Relaxed surfaces of As11Si15 (P2/m)

Miller indices refer to the conventional cell with roughly a = 33.0 Å, b = 3.7 Å, c = 11.6 Å, beta = 109.9°. A slab's termination, or an adsorbate's site, needn't be the most stable one. Unless it was free, the lattice is the bulk crystal's, which may come from another functional.

A (101) slab (44 As and 60 Si atoms), relaxed in r2SCAN:
104
Lattice="3.709 0 0 0 38.5467 0 0 0 31.5214" pbc="T T F"
As 1.854 25.297 6.919
Si 0 26.768 7.233
As 0 34.441 8.835
As 1.854 37.704 8.776
As 0 2.373 8.877
As 1.854 31.192 8.893
As 1.854 5.57 8.969
As 0 21.43 9.037
As 0 8.747 9.061
As 1.854 11.915 9.118
As 0 15.081 9.132
As 1.854 18.249 9.102
Si 1.854 24.761 9.265
Si 0 27.858 9.357
Si 0 36.626 9.834
Si 1.854 1.274 9.902
Si 1.854 33.367 9.901
Si 0 4.48 10
Si 0 23.59 10.031
Si 0 30.121 9.958
Si 1.854 7.666 10.099
Si 1.854 20.395 10.12
Si 0 10.85 10.169
Si 1.854 14.03 10.198
Si 0 17.21 10.182
Si 1.854 26.841 10.295
Si 1.854 1.282 12.233
Si 1.854 33.357 12.239
Si 0 36.682 12.163
Si 0 4.461 12.327
Si 0 30.034 12.331
Si 1.854 7.643 12.427
Si 1.854 20.425 12.447
Si 0 23.643 12.404
Si 0 10.835 12.498
Si 1.854 14.032 12.527
Si 0 17.23 12.51
Si 1.854 26.808 12.594
Si 1.854 35.562 12.985
Si 0 32.258 13.099
As 0 0.229 13.291
As 1.854 3.375 13.355
As 0 6.555 13.461
As 1.854 9.752 13.539
As 0 19.383 13.532
As 1.854 22.576 13.471
As 1.854 29.023 13.456
As 0 12.96 13.583
As 1.854 16.172 13.582
As 0 25.711 13.621
As 1.854 36.042 15.31
Si 0 32.495 15.449
Si 0 34.753 16.073
As 1.854 31.206 16.211
As 0 2.99 17.901
As 1.854 12.529 17.94
As 0 15.741 17.938
As 0 9.318 17.989
As 1.854 18.95 17.982
As 1.854 6.125 18.051
As 0 22.147 18.061
As 1.854 38.225 18.065
As 1.854 25.326 18.166
As 0 28.472 18.231
Si 0 34.99 18.422
Si 1.854 31.686 18.536
Si 1.854 1.893 18.927
Si 0 11.472 19.011
Si 1.854 14.67 18.994
Si 0 17.866 19.024
Si 0 5.058 19.117
Si 1.854 8.276 19.074
Si 1.854 21.059 19.094
Si 0 24.24 19.194
Si 0 37.214 19.19
Si 1.854 27.42 19.289
Si 1.854 33.891 19.282
Si 0 30.566 19.358
Si 1.854 1.86 21.227
Si 0 11.491 21.339
Si 1.854 14.671 21.323
Si 1.854 8.307 21.401
Si 0 17.851 21.352
Si 1.854 21.035 21.423
Si 0 5.112 21.49
Si 0 24.222 21.522
Si 1.854 27.428 21.62
Si 1.854 33.881 21.621
Si 0 37.127 21.563
Si 0 30.622 21.687
Si 0 0.844 22.165
Si 1.854 3.94 22.257
As 1.854 10.453 22.42
As 0 13.621 22.39
As 1.854 16.786 22.404
As 0 7.272 22.485
As 0 19.955 22.46
As 1.854 23.132 22.552
As 0 26.328 22.645
As 1.854 36.056 22.629
As 1.854 29.544 22.746
As 0 32.807 22.687
Si 0 1.934 24.288
As 1.854 3.404 24.603

A (102) slab (66 As and 90 Si atoms), relaxed in r2SCAN with the first 101 atoms held:
156
Lattice="3.709 0 0 0 70.5095 0 0 0 32.7073" pbc="T T F"
Si 1.854 69.851 11.174
Si 1.854 65.537 11.489
Si 0 2.476 11.627
Si 0 26.097 11.817
Si 1.854 18.469 11.857
As 1.854 29.413 11.923
Si 1.854 5.601 12.135
As 0 68.696 12.117
As 0 32.616 12.212
Si 0 21.585 12.251
As 1.854 1.286 12.526
Si 1.854 24.891 12.527
As 1.854 35.855 12.499
Si 0 8.732 12.667
Si 0 28.214 12.847
As 0 39.049 12.943
As 0 4.396 13.02
Si 1.854 11.871 13.201
Si 1.854 31.448 13.172
Si 0 34.673 13.441
As 1.854 42.229 13.416
As 1.854 7.517 13.542
Si 0 62.184 13.569
Si 0 15.021 13.711
Si 1.854 37.84 13.841
As 0 45.382 13.938
As 1.854 65.739 13.857
As 0 10.652 14.076
Si 1.854 18.194 14.172
As 1.854 60.804 14.156
Si 0 41.013 14.302
Si 0 64.36 14.445
As 1.854 48.518 14.471
As 1.854 13.805 14.597
Si 0 21.361 14.572
Si 1.854 24.586 14.842
Si 1.854 44.163 14.813
As 0 51.638 14.994
As 0 16.985 15.071
Si 0 27.82 15.167
Si 0 47.302 15.346
As 1.854 20.179 15.514
Si 1.854 31.143 15.486
As 1.854 54.748 15.488
As 0 23.418 15.802
Si 0 34.449 15.762
Si 1.854 50.433 15.878
As 0 57.848 15.897
As 1.854 26.621 16.091
Si 0 29.937 16.196
Si 1.854 37.565 16.157
Si 0 53.558 16.387
Si 1.854 33.251 16.472
Si 1.854 61.007 16.524
Si 0 40.7 16.61
Si 1.854 56.693 16.839
Si 0 64.32 16.8
As 1.854 67.636 16.906
As 0 36.41 17.1
Si 1.854 43.825 17.118
As 0 0.33 17.194
Si 0 59.808 17.234
As 1.854 3.569 17.482
As 1.854 39.509 17.509
Si 1.854 63.115 17.51
Si 0 46.955 17.65
Si 0 66.438 17.829
As 0 6.763 17.925
As 0 42.62 18.003
Si 1.854 50.094 18.184
Si 1.854 69.672 18.155
Si 0 2.386 18.424
As 1.854 9.942 18.399
As 1.854 45.74 18.525
Si 0 29.897 18.551
Si 0 53.244 18.694
Si 1.854 5.554 18.824
As 1.854 33.453 18.84
As 0 13.096 18.921
As 1.854 28.518 19.139
As 0 48.875 19.058
Si 1.854 56.418 19.155
Si 0 8.727 19.285
Si 0 32.074 19.428
As 1.854 16.231 19.454
As 1.854 52.029 19.58
Si 0 59.585 19.555
Si 1.854 11.877 19.795
Si 1.854 62.809 19.824
As 0 19.352 19.976
As 0 55.208 20.054
Si 0 66.043 20.15
Si 0 15.016 20.329
As 1.854 22.462 20.47
As 1.854 58.402 20.497
Si 1.854 69.366 20.469
Si 0 2.163 20.745
As 0 61.641 20.785
Si 1.854 18.146 20.861
As 0 25.561 20.879
As 1.854 64.844 21.073
As 0 64.733 7.25
As 1.854 68.051 7.515
As 1.854 61.238 7.838
As 0 0.772 7.959
Si 1.854 63.621 8.283
As 1.854 3.972 8.435
Si 0 66.853 8.451
Si 1.854 70.063 8.852
As 0 7.138 8.958
Si 0 2.751 9.315
Si 0 60.764 9.309
As 1.854 10.281 9.492
Si 1.854 5.915 9.828
Si 0 58.509 9.894
As 0 13.406 10.014
As 1.854 57.264 10.344
Si 0 9.064 10.363
As 1.854 16.52 10.509
Si 1.854 63.476 10.58
Si 0 66.728 10.784
Si 1.854 12.201 10.896
As 0 19.625 10.921
Si 0 62.251 11.194
Si 0 15.33 11.405
Si 1.854 22.764 11.686
Si 1.854 5.274 21.139
Si 0 68.171 21.206
Si 1.854 0.959 21.424
Si 0 21.269 21.363
Si 0 8.407 21.589
Si 1.854 28.762 21.648
Si 0 32.374 21.733
Si 1.854 24.404 21.82
As 0 4.117 22.082
Si 1.854 11.529 22.097
Si 0 27.488 22.231
Si 1.854 31.145 22.282
As 1.854 7.218 22.488
Si 0 14.652 22.627
As 0 10.325 22.98
Si 1.854 17.78 23.158
As 1.854 13.44 23.502
Si 0 67.601 23.549
Si 0 20.909 23.66
As 1.854 0.784 23.807
As 0 16.566 24.033
As 1.854 66.291 24.04
Si 1.854 24.052 24.128
Si 0 69.875 24.136
Si 1.854 29.923 24.157
Si 0 27.116 24.528
As 1.854 19.704 24.551
As 0 22.851 25.025
As 1.854 25.988 25.514
As 0 29.307 25.486

A (001) slab (22 As and 30 Si atoms), relaxed in r2SCAN with the first 28 atoms held:
52
Lattice="3.709 0 0 0 32.6685 0 0 0 27.5537" pbc="T T F"
Si 0 0.812 11.061
Si 0 22.246 11.243
As 0 5.186 11.367
Si 0 26.771 11.503
Si 1.854 3.847 12.046
Si 1.854 25.478 12.021
As 1.854 8.203 12.373
Si 1.854 29.79 12.368
Si 0 6.868 13.052
As 0 28.505 13.124
Si 0 0.15 13.294
As 0 11.207 13.365
Si 0 21.847 13.565
As 1.854 20.394 13.935
As 1.854 31.505 14
Si 1.854 9.881 14.055
Si 1.854 3.161 14.273
As 1.854 14.206 14.327
As 1.854 25.317 14.392
Si 0 23.864 14.763
As 0 1.835 14.963
Si 0 12.892 15.034
As 0 17.206 15.204
Si 0 6.174 15.276
As 1.854 4.84 15.955
Si 1.854 15.921 15.96
Si 1.854 9.195 16.282
Si 1.854 20.233 16.306
As 1.854 22.115 7.393
As 0 25.49 7.721
Si 0 21.14 8.474
As 1.854 28.663 8.485
Si 1.854 24.239 8.556
Si 0 27.359 9.248
As 0 31.746 9.419
Si 1.854 30.416 10.123
As 1.854 2.147 10.373
Si 0 19.949 10.427
Si 1.854 23.546 10.771
As 1.854 18.824 11.25
Si 0 18.933 16.8
As 0 7.856 16.955
Si 0 23.762 17.095
Si 0 12.206 17.255
Si 1.854 22.413 17.348
As 1.854 10.881 17.954
Si 1.854 15.246 18.19
As 0 13.925 18.896
Si 0 18.252 19.028
Si 1.854 21.081 19.164
As 1.854 16.977 19.823
As 0 20.242 20.356
